Relaxed crystal structures

Ga7AlO12 (P-1), relaxed in r2SCANh:
{"group": "P-1", "cell": {"a": 7.457, "b": 7.57, "c": 8.339, "alpha": 72.75, "beta": 75.3, "gamma": 67.41}, "sites": [["Ga", "2i", 0.0274, 0.291, 0.2882], ["Ga", "2i", 0.0934, 0.0899, 0.7047], ["Ga", "2i", 0.1634, 0.6586, 0.0445], ["Ga", "2i", 0.2257, 0.4578, 0.4613], ["Ga", "2i", 0.277, 0.0414, 0.0369], ["Ga", "2i", 0.3427, 0.8434, 0.4545], ["Ga", "2i", 0.4103, 0.4112, 0.7969], ["Al", "2i", 0.4709, 0.2099, 0.2102], ["O", "2i", 0.0377, 0.3102, 0.5268], ["O", "2i", 0.0514, 0.2756, 0.0559], ["O", "2i", 0.1236, 0.8831, 0.618], ["O", "2i", 0.125, 0.8677, 0.1315], ["O", "2i", 0.1972, 0.4725, 0.6951], ["O", "2i", 0.2204, 0.436, 0.2195], ["O", "2i", 0.2923, 0.0621, 0.2754], ["O", "2i", 0.3096, 0.0189, 0.8049], ["O", "2i", 0.3751, 0.6338, 0.3697], ["O", "2i", 0.3802, 0.6227, 0.8781], ["O", "2i", 0.4496, 0.2233, 0.4359], ["O", "2i", 0.4619, 0.1935, 0.9777]]}

Ga28Al3AsO48 (P1), relaxed in r2SCANh:
{"group": "P1", "cell": {"a": 8.367, "b": 9.478, "c": 12.61, "alpha": 67.81, "beta": 90.84, "gamma": 114.3}, "sites": [["Ga", "1a", 0.7241, 0.7118, 0.3033], ["Ga", "1a", 0.7779, 0.2895, 0.1954], ["Ga", "1a", 0.6512, 0.294, 0.4436], ["Ga", "1a", 0.8533, 0.705, 0.0573], ["Ga", "1a", 0.7263, 0.9567, 0.4341], ["Ga", "1a", 0.773, 0.0439, 0.0671], ["Ga", "1a", 0.6462, 0.5404, 0.5718], ["Ga", "1a", 0.8483, 0.4592, 0.9307], ["Ga", "1a", 0.1025, 0.9641, 0.1761], ["Ga", "1a", 0.4058, 0.0488, 0.3165], ["Ga", "1a", 0.5239, 0.5441, 0.8212], ["Ga", "1a", 0.9832, 0.4506, 0.6875], ["Ga", "1a", 0.6041, 0.2046, 0.8091], ["Ga", "1a", 0.8974, 0.7942, 0.7011], ["Ga", "1a", 0.2276, 0.7137, 0.8057], ["Ga", "1a", 0.2764, 0.2878, 0.6974], ["Ga", "1a", 0.1523, 0.2955, 0.9428], ["Ga", "1a", 0.3584, 0.7032, 0.5632], ["Ga", "1a", 0.2332, 0.9565, 0.9333], ["Ga", "1a", 0.2811, 0.0508, 0.5725], ["Ga", "1a", 0.1561, 0.5383, 0.0717], ["Ga", "1a", 0.3473, 0.4627, 0.426], ["Ga", "1a", 0.6048, 0.9652, 0.6801], ["Ga", "1a", 0.9031, 0.0371, 0.8241], ["Ga", "1a", 0.0229, 0.5428, 0.3153], ["Ga", "1a", 0.4796, 0.4556, 0.1801], ["Ga", "1a", 0.1051, 0.2071, 0.3075], ["Ga", "1a", 0.4006, 0.7965, 0.1876], ["As", "1a", 0.034, 0.7875, 0.4575], ["Al", "1a", 0.4771, 0.2096, 0.0531], ["Al", "1a", 0.5289, 0.7892, 0.9463], ["Al", "1a", 0.9772, 0.2096, 0.5533], ["O", "1a", 0.6003, 0.469, 0.4395], ["O", "1a", 0.9013, 0.5265, 0.0634], ["O", "1a", 0.8624, 0.9457, 0.1925], ["O", "1a", 0.6397, 0.0594, 0.3093], ["O", "1a", 0.3129, 0.3844, 0.8106], ["O", "1a", 0.1918, 0.6193, 0.6905], ["O", "1a", 0.5649, 0.8717, 0.5657], ["O", "1a", 0.9394, 0.1327, 0.9377], ["O", "1a", 0.5173, 0.3072, 0.6832], ["O", "1a", 0.9868, 0.692, 0.8238], ["O", "1a", 0.7364, 0.7636, 0.4416], ["O", "1a", 0.721, 0.2193, 0.0619], ["O", "1a", 0.9747, 0.7212, 0.3032], ["O", "1a", 0.5299, 0.2809, 0.1811], ["O", "1a", 0.7471, 0.1947, 0.565], ["O", "1a", 0.7606, 0.805, 0.9338], ["O", "1a", 0.6888, 0.6312, 0.6907], ["O", "1a", 0.8161, 0.3694, 0.8129], ["O", "1a", 0.4434, 0.1214, 0.9394], ["O", "1a", 0.0736, 0.872, 0.5807], ["O", "1a", 0.8979, 0.5599, 0.5614], ["O", "1a", 0.607, 0.4343, 0.9444], ["O", "1a", 0.6506, 0.0244, 0.8168], ["O", "1a", 0.857, 0.9786, 0.6856], ["O", "1a", 0.1036, 0.4727, 0.9383], ["O", "1a", 0.3936, 0.5224, 0.5646], ["O", "1a", 0.3679, 0.9473, 0.6964], ["O", "1a", 0.1427, 0.0567, 0.8088], ["O", "1a", 0.8109, 0.3775, 0.3129], ["O", "1a", 0.6898, 0.6189, 0.187], ["O", "1a", 0.065, 0.871, 0.0597], ["O", "1a", 0.4376, 0.1293, 0.4405], ["O", "1a", 0.0161, 0.3069, 0.1829], ["O", "1a", 0.4819, 0.6909, 0.3136], ["O", "1a", 0.2859, 0.7811, 0.9383], ["O", "1a", 0.2194, 0.2211, 0.5627], ["O", "1a", 0.4809, 0.7241, 0.8167], ["O", "1a", 0.0248, 0.2752, 0.6852], ["O", "1a", 0.2476, 0.1941, 0.0605], ["O", "1a", 0.2645, 0.8037, 0.4384], ["O", "1a", 0.1883, 0.6305, 0.1861], ["O", "1a", 0.3175, 0.3714, 0.3109], ["O", "1a", 0.9442, 0.1128, 0.442], ["O", "1a", 0.5649, 0.8788, 0.0583], ["O", "1a", 0.3978, 0.5642, 0.0547], ["O", "1a", 0.1036, 0.4334, 0.4423], ["O", "1a", 0.178, 0.0558, 0.2936], ["O", "1a", 0.361, 0.9781, 0.1817]]}

LuGa28Al3O48 (P1), relaxed in r2SCANh:
{"group": "P1", "cell": {"a": 8.385, "b": 9.503, "c": 12.586, "alpha": 67.8, "beta": 91.02, "gamma": 114.38}, "sites": [["Ga", "1a", 0.7241, 0.7118, 0.3033], ["Ga", "1a", 0.7817, 0.2914, 0.1974], ["Ga", "1a", 0.6533, 0.2971, 0.4461], ["Ga", "1a", 0.8539, 0.7057, 0.0584], ["Ga", "1a", 0.732, 0.9588, 0.436], ["Ga", "1a", 0.773, 0.0456, 0.0688], ["Ga", "1a", 0.6461, 0.5334, 0.5783], ["Ga", "1a", 0.8483, 0.4605, 0.9326], ["Ga", "1a", 0.1032, 0.9654, 0.1761], ["Ga", "1a", 0.4132, 0.0465, 0.321], ["Ga", "1a", 0.5246, 0.5455, 0.8239], ["Ga", "1a", 0.9777, 0.4468, 0.6909], ["Ga", "1a", 0.6029, 0.2036, 0.8132], ["Ga", "1a", 0.8978, 0.7979, 0.7037], ["Ga", "1a", 0.2278, 0.7138, 0.8052], ["Ga", "1a", 0.2753, 0.2887, 0.7009], ["Ga", "1a", 0.1526, 0.2968, 0.946], ["Ga", "1a", 0.3656, 0.707, 0.5622], ["Ga", "1a", 0.2338, 0.9563, 0.9347], ["Ga", "1a", 0.2818, 0.0552, 0.5748], ["Ga", "1a", 0.159, 0.5411, 0.0725], ["Ga", "1a", 0.3495, 0.4639, 0.4285], ["Ga", "1a", 0.606, 0.9666, 0.6816], ["Ga", "1a", 0.9034, 0.0379, 0.8267], ["Ga", "1a", 0.0249, 0.5432, 0.316], ["Ga", "1a", 0.4802, 0.4556, 0.1818], ["Ga", "1a", 0.1068, 0.2077, 0.3093], ["Ga", "1a", 0.4024, 0.7991, 0.1911], ["Lu", "1a", 0.0346, 0.7834, 0.4562], ["Al", "1a", 0.4772, 0.21, 0.0565], ["Al", "1a", 0.529, 0.7908, 0.948], ["Al", "1a", 0.9786, 0.2126, 0.5554], ["O", "1a", 0.6007, 0.4719, 0.4403], ["O", "1a", 0.9025, 0.5275, 0.0654], ["O", "1a", 0.8633, 0.9452, 0.1929], ["O", "1a", 0.6494, 0.0633, 0.3097], ["O", "1a", 0.312, 0.3873, 0.8132], ["O", "1a", 0.1877, 0.6254, 0.6842], ["O", "1a", 0.5732, 0.8708, 0.5688], ["O", "1a", 0.9411, 0.1327, 0.9409], ["O", "1a", 0.5107, 0.3014, 0.689], ["O", "1a", 0.9878, 0.6924, 0.825], ["O", "1a", 0.7625, 0.7737, 0.4411], ["O", "1a", 0.7214, 0.2203, 0.065], ["O", "1a", 0.9756, 0.7219, 0.3035], ["O", "1a", 0.5275, 0.2783, 0.1858], ["O", "1a", 0.7478, 0.1943, 0.5665], ["O", "1a", 0.7603, 0.8059, 0.9357], ["O", "1a", 0.6904, 0.6306, 0.6948], ["O", "1a", 0.8155, 0.365, 0.8195], ["O", "1a", 0.4416, 0.1218, 0.943], ["O", "1a", 0.0687, 0.8895, 0.5793], ["O", "1a", 0.872, 0.53, 0.5715], ["O", "1a", 0.6065, 0.4346, 0.9481], ["O", "1a", 0.6494, 0.0246, 0.8198], ["O", "1a", 0.8561, 0.9807, 0.6893], ["O", "1a", 0.105, 0.4749, 0.939], ["O", "1a", 0.4017, 0.5256, 0.5669], ["O", "1a", 0.3683, 0.9463, 0.6966], ["O", "1a", 0.1422, 0.0566, 0.8111], ["O", "1a", 0.812, 0.3802, 0.3144], ["O", "1a", 0.6906, 0.6185, 0.188], ["O", "1a", 0.0659, 0.871, 0.0611], ["O", "1a", 0.4397, 0.1322, 0.4429], ["O", "1a", 0.0202, 0.3098, 0.1837], ["O", "1a", 0.4866, 0.6922, 0.3155], ["O", "1a", 0.2865, 0.7818, 0.9396], ["O", "1a", 0.2222, 0.2271, 0.564], ["O", "1a", 0.4798, 0.7246, 0.8182], ["O", "1a", 0.0264, 0.2755, 0.6885], ["O", "1a", 0.2471, 0.1958, 0.0656], ["O", "1a", 0.2976, 0.813, 0.4291], ["O", "1a", 0.1914, 0.6329, 0.1878], ["O", "1a", 0.3183, 0.3719, 0.3123], ["O", "1a", 0.9466, 0.1205, 0.4422], ["O", "1a", 0.5647, 0.8801, 0.0608], ["O", "1a", 0.3994, 0.5657, 0.0562], ["O", "1a", 0.1067, 0.4383, 0.4447], ["O", "1a", 0.1635, 0.0395, 0.3066], ["O", "1a", 0.3608, 0.9804, 0.1835]]}

TlGa28Al3O48 (P1), relaxed in r2SCANh:
{"group": "P1", "cell": {"a": 8.388, "b": 9.502, "c": 12.59, "alpha": 67.82, "beta": 91.02, "gamma": 114.36}, "sites": [["Ga", "1a", 0.7241, 0.7118, 0.3033], ["Ga", "1a", 0.7824, 0.2917, 0.1974], ["Ga", "1a", 0.6541, 0.2972, 0.4463], ["Ga", "1a", 0.8544, 0.7058, 0.0584], ["Ga", "1a", 0.732, 0.9591, 0.4364], ["Ga", "1a", 0.7735, 0.0455, 0.069], ["Ga", "1a", 0.6451, 0.5339, 0.5779], ["Ga", "1a", 0.8488, 0.4602, 0.9328], ["Ga", "1a", 0.1039, 0.966, 0.1758], ["Ga", "1a", 0.4139, 0.0478, 0.3202], ["Ga", "1a", 0.5245, 0.5452, 0.8241], ["Ga", "1a", 0.9789, 0.4474, 0.6909], ["Ga", "1a", 0.6035, 0.2041, 0.8129], ["Ga", "1a", 0.897, 0.7967, 0.7043], ["Ga", "1a", 0.2281, 0.7142, 0.8055], ["Ga", "1a", 0.2754, 0.2883, 0.701], ["Ga", "1a", 0.1528, 0.2969, 0.9459], ["Ga", "1a", 0.365, 0.7067, 0.5627], ["Ga", "1a", 0.2344, 0.9566, 0.9348], ["Ga", "1a", 0.2834, 0.0557, 0.5745], ["Ga", "1a", 0.1594, 0.5411, 0.0727], ["Ga", "1a", 0.3499, 0.4637, 0.4286], ["Ga", "1a", 0.6064, 0.9664, 0.6819], ["Ga", "1a", 0.9037, 0.0379, 0.8269], ["Ga", "1a", 0.0258, 0.5426, 0.3167], ["Ga", "1a", 0.4807, 0.4559, 0.1819], ["Ga", "1a", 0.107, 0.2077, 0.3097], ["Ga", "1a", 0.4027, 0.7993, 0.191], ["Tl", "1a", 0.0352, 0.7827, 0.4563], ["Al", "1a", 0.4779, 0.2102, 0.0563], ["Al", "1a", 0.5294, 0.7908, 0.9482], ["Al", "1a", 0.979, 0.2119, 0.5558], ["O", "1a", 0.6, 0.4712, 0.4401], ["O", "1a", 0.9031, 0.5275, 0.0656], ["O", "1a", 0.8639, 0.9456, 0.1933], ["O", "1a", 0.6501, 0.0637, 0.3097], ["O", "1a", 0.3121, 0.3873, 0.8132], ["O", "1a", 0.1882, 0.6253, 0.6848], ["O", "1a", 0.5729, 0.8704, 0.5691], ["O", "1a", 0.9414, 0.1326, 0.9412], ["O", "1a", 0.5109, 0.3016, 0.6889], ["O", "1a", 0.9879, 0.6921, 0.8255], ["O", "1a", 0.7577, 0.771, 0.4419], ["O", "1a", 0.7221, 0.2205, 0.0649], ["O", "1a", 0.9753, 0.7219, 0.3021], ["O", "1a", 0.5287, 0.279, 0.1854], ["O", "1a", 0.7481, 0.1935, 0.5666], ["O", "1a", 0.7607, 0.8059, 0.9358], ["O", "1a", 0.6902, 0.6302, 0.695], ["O", "1a", 0.8162, 0.3652, 0.8195], ["O", "1a", 0.4423, 0.1221, 0.9427], ["O", "1a", 0.0694, 0.8901, 0.5808], ["O", "1a", 0.8685, 0.5252, 0.5722], ["O", "1a", 0.6071, 0.4347, 0.948], ["O", "1a", 0.6499, 0.0247, 0.8199], ["O", "1a", 0.8564, 0.9802, 0.6896], ["O", "1a", 0.1054, 0.4749, 0.9392], ["O", "1a", 0.4009, 0.5252, 0.5672], ["O", "1a", 0.369, 0.9465, 0.6969], ["O", "1a", 0.1424, 0.0566, 0.8114], ["O", "1a", 0.8128, 0.3803, 0.3146], ["O", "1a", 0.6911, 0.6187, 0.1879], ["O", "1a", 0.0662, 0.8712, 0.061], ["O", "1a", 0.4406, 0.1322, 0.4429], ["O", "1a", 0.0207, 0.3099, 0.184], ["O", "1a", 0.4867, 0.6918, 0.3152], ["O", "1a", 0.2869, 0.782, 0.9398], ["O", "1a", 0.2226, 0.2266, 0.5642], ["O", "1a", 0.4802, 0.7245, 0.8185], ["O", "1a", 0.0266, 0.2754, 0.6887], ["O", "1a", 0.2479, 0.1962, 0.0652], ["O", "1a", 0.3021, 0.8135, 0.4269], ["O", "1a", 0.1916, 0.633, 0.188], ["O", "1a", 0.3186, 0.3718, 0.3124], ["O", "1a", 0.9469, 0.1195, 0.4426], ["O", "1a", 0.5653, 0.8802, 0.061], ["O", "1a", 0.3997, 0.5659, 0.0564], ["O", "1a", 0.1071, 0.4375, 0.445], ["O", "1a", 0.1678, 0.0427, 0.3045], ["O", "1a", 0.3619, 0.981, 0.1827]]}

LaGa28Al3O48 (P1), relaxed in r2SCANh:
{"group": "P1", "cell": {"a": 8.412, "b": 9.536, "c": 12.619, "alpha": 67.71, "beta": 91.21, "gamma": 114.35}, "sites": [["Ga", "1a", 0.7241, 0.7118, 0.3033], ["Ga", "1a", 0.7847, 0.2931, 0.1969], ["Ga", "1a", 0.6534, 0.2968, 0.4459], ["Ga", "1a", 0.854, 0.7057, 0.0595], ["Ga", "1a", 0.7328, 0.9588, 0.4363], ["Ga", "1a", 0.7731, 0.046, 0.0692], ["Ga", "1a", 0.6392, 0.5277, 0.5807], ["Ga", "1a", 0.847, 0.4595, 0.9345], ["Ga", "1a", 0.1033, 0.9656, 0.1758], ["Ga", "1a", 0.4198, 0.051, 0.3188], ["Ga", "1a", 0.5235, 0.5448, 0.8248], ["Ga", "1a", 0.9741, 0.4392, 0.697], ["Ga", "1a", 0.6013, 0.2029, 0.8146], ["Ga", "1a", 0.894, 0.7981, 0.7098], ["Ga", "1a", 0.2275, 0.7148, 0.8048], ["Ga", "1a", 0.2718, 0.2876, 0.7028], ["Ga", "1a", 0.1524, 0.2969, 0.9466], ["Ga", "1a", 0.375, 0.7078, 0.5635], ["Ga", "1a", 0.2337, 0.956, 0.9354], ["Ga", "1a", 0.286, 0.062, 0.5777], ["Ga", "1a", 0.161, 0.5421, 0.0717], ["Ga", "1a", 0.3492, 0.4646, 0.4276], ["Ga", "1a", 0.6078, 0.968, 0.6823], ["Ga", "1a", 0.9025, 0.0371, 0.8287], ["Ga", "1a", 0.0246, 0.5428, 0.3125], ["Ga", "1a", 0.4803, 0.4559, 0.1824], ["Ga", "1a", 0.1085, 0.2071, 0.3084], ["Ga", "1a", 0.4033, 0.7999, 0.1905], ["La", "1a", 0.0438, 0.7708, 0.4687], ["Al", "1a", 0.4768, 0.2095, 0.0568], ["Al", "1a", 0.5289, 0.7909, 0.9484], ["Al", "1a", 0.9789, 0.2135, 0.5542], ["O", "1a", 0.5983, 0.4693, 0.4411], ["O", "1a", 0.903, 0.5279, 0.0658], ["O", "1a", 0.8636, 0.9457, 0.1933], ["O", "1a", 0.6555, 0.0684, 0.3091], ["O", "1a", 0.3093, 0.3906, 0.8124], ["O", "1a", 0.1825, 0.631, 0.6762], ["O", "1a", 0.5792, 0.8707, 0.5717], ["O", "1a", 0.9413, 0.1326, 0.9419], ["O", "1a", 0.5034, 0.2967, 0.6924], ["O", "1a", 0.9871, 0.6894, 0.827], ["O", "1a", 0.7522, 0.7684, 0.4424], ["O", "1a", 0.7222, 0.2207, 0.0657], ["O", "1a", 0.9739, 0.7211, 0.2982], ["O", "1a", 0.529, 0.2799, 0.1852], ["O", "1a", 0.7485, 0.1919, 0.5646], ["O", "1a", 0.7598, 0.8053, 0.9363], ["O", "1a", 0.6911, 0.6292, 0.697], ["O", "1a", 0.8137, 0.3607, 0.8244], ["O", "1a", 0.4406, 0.1213, 0.9437], ["O", "1a", 0.0693, 0.9002, 0.5886], ["O", "1a", 0.8508, 0.5022, 0.5828], ["O", "1a", 0.6054, 0.4334, 0.9485], ["O", "1a", 0.6487, 0.0249, 0.8208], ["O", "1a", 0.8535, 0.981, 0.6925], ["O", "1a", 0.1064, 0.476, 0.9382], ["O", "1a", 0.4008, 0.5234, 0.5688], ["O", "1a", 0.3704, 0.9459, 0.6971], ["O", "1a", 0.1408, 0.0557, 0.8122], ["O", "1a", 0.8113, 0.3802, 0.3141], ["O", "1a", 0.6903, 0.6184, 0.1878], ["O", "1a", 0.0655, 0.8718, 0.0604], ["O", "1a", 0.4384, 0.131, 0.4449], ["O", "1a", 0.0228, 0.3122, 0.1832], ["O", "1a", 0.4864, 0.6889, 0.313], ["O", "1a", 0.2867, 0.7824, 0.9394], ["O", "1a", 0.2225, 0.2319, 0.5633], ["O", "1a", 0.478, 0.7233, 0.8189], ["O", "1a", 0.0261, 0.274, 0.6899], ["O", "1a", 0.2475, 0.1954, 0.0646], ["O", "1a", 0.3263, 0.8185, 0.4233], ["O", "1a", 0.1929, 0.6345, 0.1862], ["O", "1a", 0.3179, 0.3715, 0.3124], ["O", "1a", 0.9488, 0.1204, 0.4413], ["O", "1a", 0.5657, 0.8812, 0.0605], ["O", "1a", 0.4002, 0.5666, 0.0564], ["O", "1a", 0.106, 0.4417, 0.4438], ["O", "1a", 0.1713, 0.0451, 0.302], ["O", "1a", 0.3636, 0.9816, 0.1824]]}

YGa28Al3O48 (P1), relaxed in r2SCANh:
{"group": "P1", "cell": {"a": 8.391, "b": 9.51, "c": 12.593, "alpha": 67.77, "beta": 91.07, "gamma": 114.37}, "sites": [["Ga", "1a", 0.7241, 0.7118, 0.3033], ["Ga", "1a", 0.7825, 0.2919, 0.1971], ["Ga", "1a", 0.6535, 0.2973, 0.446], ["Ga", "1a", 0.854, 0.7058, 0.0586], ["Ga", "1a", 0.7324, 0.959, 0.436], ["Ga", "1a", 0.7731, 0.0457, 0.0689], ["Ga", "1a", 0.6444, 0.5322, 0.5789], ["Ga", "1a", 0.8481, 0.4604, 0.933], ["Ga", "1a", 0.1034, 0.9656, 0.1759], ["Ga", "1a", 0.415, 0.0478, 0.3204], ["Ga", "1a", 0.5244, 0.5455, 0.8241], ["Ga", "1a", 0.9768, 0.4452, 0.6922], ["Ga", "1a", 0.6026, 0.2036, 0.8135], ["Ga", "1a", 0.8971, 0.7981, 0.705], ["Ga", "1a", 0.2278, 0.7142, 0.8049], ["Ga", "1a", 0.2746, 0.2886, 0.7013], ["Ga", "1a", 0.1526, 0.2969, 0.946], ["Ga", "1a", 0.3679, 0.7075, 0.5623], ["Ga", "1a", 0.2338, 0.9563, 0.9348], ["Ga", "1a", 0.2828, 0.0569, 0.5754], ["Ga", "1a", 0.1596, 0.5415, 0.0721], ["Ga", "1a", 0.3496, 0.4642, 0.4282], ["Ga", "1a", 0.6066, 0.9672, 0.6817], ["Ga", "1a", 0.9033, 0.0379, 0.8271], ["Ga", "1a", 0.0249, 0.543, 0.315], ["Ga", "1a", 0.4803, 0.4558, 0.1819], ["Ga", "1a", 0.1074, 0.2077, 0.309], ["Ga", "1a", 0.4027, 0.7995, 0.1909], ["Y", "1a", 0.0366, 0.7809, 0.4586], ["Al", "1a", 0.4772, 0.21, 0.0565], ["Al", "1a", 0.529, 0.791, 0.948], ["Al", "1a", 0.9788, 0.213, 0.5551], ["O", "1a", 0.6001, 0.4715, 0.4404], ["O", "1a", 0.9027, 0.5277, 0.0655], ["O", "1a", 0.8636, 0.9453, 0.193], ["O", "1a", 0.651, 0.0646, 0.3095], ["O", "1a", 0.3113, 0.3884, 0.8128], ["O", "1a", 0.1863, 0.6274, 0.6819], ["O", "1a", 0.5747, 0.8711, 0.5693], ["O", "1a", 0.9412, 0.1327, 0.9411], ["O", "1a", 0.5091, 0.3005, 0.6898], ["O", "1a", 0.9877, 0.6919, 0.8255], ["O", "1a", 0.7603, 0.7725, 0.4414], ["O", "1a", 0.7217, 0.2204, 0.0651], ["O", "1a", 0.9754, 0.7216, 0.3023], ["O", "1a", 0.5279, 0.2788, 0.1856], ["O", "1a", 0.7481, 0.194, 0.5661], ["O", "1a", 0.7603, 0.8059, 0.9357], ["O", "1a", 0.6906, 0.6305, 0.6953], ["O", "1a", 0.8151, 0.3641, 0.8206], ["O", "1a", 0.4413, 0.1218, 0.9431], ["O", "1a", 0.069, 0.8919, 0.5814], ["O", "1a", 0.867, 0.524, 0.574], ["O", "1a", 0.6063, 0.4344, 0.9481], ["O", "1a", 0.6493, 0.0248, 0.82], ["O", "1a", 0.8557, 0.981, 0.6899], ["O", "1a", 0.1054, 0.4753, 0.9387], ["O", "1a", 0.4016, 0.5253, 0.5673], ["O", "1a", 0.369, 0.9466, 0.6967], ["O", "1a", 0.1419, 0.0566, 0.8113], ["O", "1a", 0.8119, 0.3802, 0.3142], ["O", "1a", 0.6906, 0.6186, 0.1879], ["O", "1a", 0.0659, 0.8712, 0.0609], ["O", "1a", 0.4396, 0.1323, 0.4433], ["O", "1a", 0.021, 0.3105, 0.1835], ["O", "1a", 0.4866, 0.6917, 0.3149], ["O", "1a", 0.2866, 0.7821, 0.9395], ["O", "1a", 0.2224, 0.2283, 0.5638], ["O", "1a", 0.4794, 0.7245, 0.8183], ["O", "1a", 0.0264, 0.2754, 0.6888], ["O", "1a", 0.2473, 0.1959, 0.0653], ["O", "1a", 0.3044, 0.8148, 0.4276], ["O", "1a", 0.1919, 0.6334, 0.1873], ["O", "1a", 0.3183, 0.372, 0.3122], ["O", "1a", 0.9473, 0.1207, 0.4419], ["O", "1a", 0.565, 0.8805, 0.0607], ["O", "1a", 0.3997, 0.566, 0.0561], ["O", "1a", 0.1067, 0.4392, 0.4444], ["O", "1a", 0.1656, 0.041, 0.3056], ["O", "1a", 0.3616, 0.9809, 0.1831]]}

BiGa28Al3O48 (P1), relaxed in r2SCANh:
{"group": "P1", "cell": {"a": 8.405, "b": 9.525, "c": 12.613, "alpha": 67.78, "beta": 91.1, "gamma": 114.36}, "sites": [["Ga", "1a", 0.7241, 0.7118, 0.3033], ["Ga", "1a", 0.7849, 0.2934, 0.1978], ["Ga", "1a", 0.6549, 0.2975, 0.447], ["Ga", "1a", 0.8554, 0.706, 0.0594], ["Ga", "1a", 0.7326, 0.9597, 0.4374], ["Ga", "1a", 0.7743, 0.0462, 0.0699], ["Ga", "1a", 0.6422, 0.5302, 0.5807], ["Ga", "1a", 0.849, 0.4598, 0.9347], ["Ga", "1a", 0.1049, 0.9668, 0.1754], ["Ga", "1a", 0.419, 0.0502, 0.3201], ["Ga", "1a", 0.5252, 0.5453, 0.8253], ["Ga", "1a", 0.9778, 0.4444, 0.6944], ["Ga", "1a", 0.6039, 0.2041, 0.8145], ["Ga", "1a", 0.8964, 0.7976, 0.7095], ["Ga", "1a", 0.2291, 0.7147, 0.806], ["Ga", "1a", 0.2744, 0.2886, 0.7028], ["Ga", "1a", 0.1538, 0.2976, 0.9469], ["Ga", "1a", 0.3705, 0.7078, 0.5639], ["Ga", "1a", 0.2354, 0.9569, 0.9354], ["Ga", "1a", 0.2873, 0.0601, 0.5779], ["Ga", "1a", 0.1614, 0.5422, 0.073], ["Ga", "1a", 0.3507, 0.4644, 0.429], ["Ga", "1a", 0.6086, 0.9675, 0.6832], ["Ga", "1a", 0.9041, 0.0384, 0.8287], ["Ga", "1a", 0.0264, 0.5428, 0.3156], ["Ga", "1a", 0.4813, 0.4561, 0.1829], ["Ga", "1a", 0.1087, 0.2086, 0.3097], ["Ga", "1a", 0.4038, 0.8, 0.1914], ["Bi", "1a", 0.039, 0.7803, 0.462], ["Al", "1a", 0.4785, 0.2102, 0.0572], ["Al", "1a", 0.5303, 0.7912, 0.9492], ["Al", "1a", 0.9802, 0.2129, 0.5559], ["O", "1a", 0.6002, 0.4707, 0.4414], ["O", "1a", 0.9039, 0.5278, 0.0667], ["O", "1a", 0.8648, 0.9456, 0.1938], ["O", "1a", 0.6544, 0.0671, 0.3101], ["O", "1a", 0.3121, 0.3893, 0.8137], ["O", "1a", 0.1871, 0.6281, 0.6823], ["O", "1a", 0.5767, 0.8707, 0.5715], ["O", "1a", 0.9426, 0.1332, 0.9424], ["O", "1a", 0.5078, 0.2992, 0.6918], ["O", "1a", 0.9885, 0.6906, 0.8282], ["O", "1a", 0.7545, 0.7702, 0.4424], ["O", "1a", 0.7233, 0.2209, 0.0661], ["O", "1a", 0.9755, 0.7219, 0.3005], ["O", "1a", 0.5299, 0.2797, 0.1861], ["O", "1a", 0.7495, 0.1927, 0.5661], ["O", "1a", 0.7615, 0.8062, 0.9368], ["O", "1a", 0.6922, 0.6303, 0.697], ["O", "1a", 0.8164, 0.3637, 0.8226], ["O", "1a", 0.4427, 0.122, 0.9439], ["O", "1a", 0.0716, 0.8965, 0.5883], ["O", "1a", 0.8594, 0.5123, 0.5782], ["O", "1a", 0.6074, 0.4343, 0.9491], ["O", "1a", 0.6507, 0.0254, 0.8214], ["O", "1a", 0.8556, 0.9811, 0.6923], ["O", "1a", 0.1071, 0.4757, 0.9398], ["O", "1a", 0.4021, 0.5249, 0.5689], ["O", "1a", 0.3719, 0.9468, 0.6985], ["O", "1a", 0.1425, 0.0568, 0.8126], ["O", "1a", 0.8132, 0.3807, 0.3153], ["O", "1a", 0.6918, 0.6186, 0.1883], ["O", "1a", 0.0671, 0.8718, 0.0611], ["O", "1a", 0.4406, 0.1318, 0.445], ["O", "1a", 0.0228, 0.3118, 0.1845], ["O", "1a", 0.4873, 0.6903, 0.3145], ["O", "1a", 0.2881, 0.7825, 0.9405], ["O", "1a", 0.2242, 0.2304, 0.5646], ["O", "1a", 0.4805, 0.7241, 0.8199], ["O", "1a", 0.0276, 0.2755, 0.69], ["O", "1a", 0.249, 0.1963, 0.0652], ["O", "1a", 0.3169, 0.8163, 0.425], ["O", "1a", 0.1931, 0.6341, 0.1879], ["O", "1a", 0.3195, 0.3719, 0.3132], ["O", "1a", 0.9491, 0.1193, 0.443], ["O", "1a", 0.5666, 0.881, 0.0616], ["O", "1a", 0.4011, 0.5667, 0.0574], ["O", "1a", 0.1076, 0.439, 0.4449], ["O", "1a", 0.1711, 0.0458, 0.3027], ["O", "1a", 0.3638, 0.9819, 0.1831]]}
